Relaxed surfaces of Sc2YSb (P42/n)

Miller indices refer to the conventional cell with roughly a = 11.8 Å, c = 5.9 Å. A slab's termination, or an adsorbate's site, needn't be the most stable one. Unless it was free, the lattice is the bulk crystal's, which may come from another functional.

A (130) slab (24 Sb, 48 Sc and 24 Y atoms, net moment 31.5 μB), relaxed in r2SCAN+rVV10:
96
Lattice="6.0109 0 0 0 37.0952 0 0 0 26.5443" pbc="T T F"
Y 2.658 15.312 7.667
Y 3.353 33.86 7.667
Sb 5.741 14.517 8.198
Sb 0.27 33.064 8.198
Sc 3.769 0.184 8.458
Sc 2.242 18.732 8.458
Sc 5.135 17.36 8.731
Sc 0.876 35.908 8.731
Sc 3.978 12.354 8.942
Sc 2.033 30.902 8.942
Sb 2.561 4.789 9.016
Sb 3.45 23.337 9.016
Y 5.624 5.566 9.21
Y 0.387 24.113 9.21
Sc 1.055 2.208 9.31
Sc 4.956 20.756 9.31
Sb 2.595 10.013 9.839
Sb 3.416 28.561 9.839
Y 5.61 9.362 9.883
Y 0.401 27.909 9.883
Sc 0.963 12.552 10.124
Sc 5.048 31.099 10.124
Sc 1.509 15.854 10.425
Sc 4.501 34.401 10.425
Sc 4.192 2.989 10.691
Sc 1.819 21.536 10.691
Sb 5.431 0.197 10.816
Sb 0.58 18.744 10.816
Sc 4.484 14.65 10.987
Sc 1.526 33.198 10.987
Y 3.024 7.158 11.104
Y 2.987 25.706 11.104
Y 2.456 0.061 11.444
Y 3.555 18.609 11.444
Sc 1.312 4.332 11.819
Sc 4.699 22.88 11.819
Sb 0.078 7.095 11.911
Sb 5.932 25.643 11.911
Sc 4.312 11.567 12.1
Sc 1.699 30.115 12.1
Sc 1.458 9.876 12.696
Sc 4.553 28.424 12.696
Sc 1.474 13.514 13.078
Sb 3.014 16.056 13.133
Sc 4.537 32.062 13.078
Sb 2.997 34.604 13.133
Y 0.045 16.752 13.181
Y 5.966 35.299 13.181
Y 5.966 1.796 13.363
Sb 2.997 2.491 13.411
Y 0.045 20.344 13.363
Sb 3.014 21.039 13.411
Sc 4.537 5.033 13.466
Sc 1.474 23.581 13.466
Sc 4.553 8.672 13.849
Sc 1.458 27.219 13.849
Sc 1.699 6.98 14.444
Sc 4.312 25.528 14.444
Sb 5.932 11.453 14.633
Sb 0.078 30 14.633
Sc 4.699 14.215 14.725
Sc 1.312 32.763 14.725
Y 3.555 18.486 15.1
Y 2.456 37.034 15.1
Y 2.987 11.389 15.441
Y 3.024 29.937 15.441
Sc 1.526 3.898 15.557
Sc 4.484 22.445 15.557
Sb 0.58 18.351 15.728
Sb 5.431 36.899 15.728
Sc 1.819 15.559 15.853
Sc 4.192 34.107 15.853
Sc 4.501 2.694 16.119
Sc 1.509 21.242 16.119
Sc 5.048 5.996 16.421
Sc 0.963 24.543 16.421
Sb 3.416 8.534 16.705
Y 0.401 9.186 16.662
Sb 2.595 27.082 16.705
Y 5.61 27.733 16.662
Sc 4.956 16.34 17.234
Sc 1.055 34.887 17.234
Y 0.387 12.982 17.334
Y 5.624 31.53 17.334
Sb 3.45 13.758 17.528
Sb 2.561 32.306 17.528
Sc 2.033 6.194 17.603
Sc 3.978 24.741 17.603
Sc 0.876 1.188 17.813
Sc 5.135 19.735 17.813
Sc 2.242 18.363 18.086
Sc 3.769 36.911 18.086
Sb 0.27 4.031 18.346
Sb 5.741 22.579 18.346
Y 3.353 3.235 18.877
Y 2.658 21.783 18.877

A (320) slab (32 Sb, 64 Sc and 32 Y atoms, net moment 55 μB), relaxed in r2SCAN+rVV10:
128
Lattice="6.0109 0 0 0 42.2951 0 0 0 29.0558" pbc="T T F"
Y 3.303 0.264 7.676
Y 0.003 39.989 7.698
Sb 0.302 0.778 7.878
Sb 2.975 39.513 7.985
Sc 4.729 3.158 8.445
Sc 4.345 36.966 8.539
Sc 4.22 33.546 8.928
Y 0.147 6.111 9.035
Sc 4.54 30.155 9.035
Y 2.754 8.6 9.186
Sc 1.539 31.681 9.211
Sb 3.163 5.514 9.314
Sb 5.737 9.167 9.399
Sb 5.942 21.899 9.431
Sc 1.078 35.035 9.449
Sb 3.143 25.667 9.456
Sc 1.689 2.852 9.633
Y 2.98 22.617 9.942
Sc 1.795 28.247 9.865
Sc 1.562 19.563 10.018
Y 0.123 24.998 9.966
Sc 1.291 11.476 10.144
Sc 1.662 41.415 10.185
Sc 1.393 38.061 10.26
Sc 4.543 39.599 10.556
Sc 4.843 0.819 10.663
Y 5.818 14.321 10.91
Sb 2.803 13.735 11.211
Sc 4.315 11.068 11.312
Y 3.148 16.83 11.252
Sb 0.154 17.344 11.264
Sc 4.529 19.83 11.373
Sc 4.545 27.598 11.367
Sb 2.664 33.489 11.407
Sc 4.231 36.048 11.364
Sc 4.705 3.916 11.546
Sb 0.185 30.017 11.461
Sc 4.392 7.325 11.608
Y 5.699 33.013 11.842
Sc 1.54 5.56 11.891
Y 3.156 30.474 11.953
Sc 1.201 9.017 12.171
Y 0.208 22.43 12.516
Sc 1.785 1.859 12.625
Y 2.779 25.003 12.565
Sb 3.319 41.535 12.629
Sb 5.82 38.055 12.86
Sb 3.234 21.966 13.023
Sc 1.722 19.307 13.127
Sb 5.759 25.445 13.065
Sc 1.425 35.639 13.077
Y 0.286 41.093 13.168
Sc 1.264 12.032 13.345
Sc 1.378 27.881 13.293
Y 2.856 38.549 13.336
Sc 1.535 15.409 13.578
Sc 4.433 13.681 13.763
Sb 0.22 3.878 14.14
Sb 2.735 7.395 14.054
Sc 4.803 17.158 14.122
Sc 4.604 1.45 14.272
Sc 4.234 10.029 14.287
Y 5.762 30.51 14.503
Y 3.186 33.046 14.452
Y 3.186 4.369 14.603
Y 5.762 6.905 14.553
Sc 4.234 27.385 14.769
Sc 4.604 35.965 14.784
Sc 4.803 20.257 14.934
Sb 0.22 33.537 14.916
Sb 2.735 30.02 15.002
Sc 4.433 23.733 15.293
Sc 1.535 22.006 15.477
Sc 1.264 25.383 15.711
Y 2.856 41.161 15.719
Sc 1.378 9.534 15.763
Sc 1.722 18.108 15.929
Y 0.286 38.617 15.888
Sc 1.425 1.776 15.979
Sb 5.759 11.969 15.991
Sb 3.234 15.449 16.033
Sb 5.82 41.655 16.196
Sc 1.785 35.556 16.431
Sb 3.319 38.175 16.427
Y 2.779 12.411 16.491
Y 0.208 14.985 16.539
Sc 1.201 28.397 16.885
Y 3.156 6.941 17.102
Y 5.699 4.402 17.213
Sc 1.54 31.855 17.165
Sc 4.392 30.09 17.448
Sc 4.705 33.499 17.509
Sb 2.664 3.926 17.649
Sb 0.185 7.398 17.595
Sc 4.231 1.367 17.692
Sc 4.545 9.817 17.688
Sc 4.529 17.585 17.683
Sc 4.315 26.347 17.744
Sb 0.154 20.071 17.792
Y 3.148 20.585 17.804
Sb 2.803 23.68 17.844
Y 5.818 23.094 18.146
Sc 4.843 36.596 18.393
Sc 4.543 40.111 18.499
Sc 1.393 41.649 18.795
Sc 1.291 25.939 18.912
Sc 1.662 38.295 18.871
Sc 1.562 17.852 19.038
Y 0.123 12.416 19.09
Y 2.98 14.798 19.114
Sc 1.795 9.168 19.191
Sc 1.689 34.563 19.423
Sc 1.078 2.38 19.606
Sb 3.143 11.748 19.6
Sb 5.942 15.516 19.625
Sb 5.737 28.248 19.656
Sb 3.163 31.901 19.741
Sc 1.539 5.734 19.845
Y 2.754 28.815 19.87
Sc 4.54 7.259 20.021
Y 0.147 31.304 20.02
Sc 4.22 3.869 20.128
Sc 4.345 0.449 20.517
Sc 4.729 34.257 20.611
Sb 2.975 40.197 21.071
Sb 0.302 36.637 21.178
Y 3.303 37.15 21.38
Y 0.003 39.721 21.358
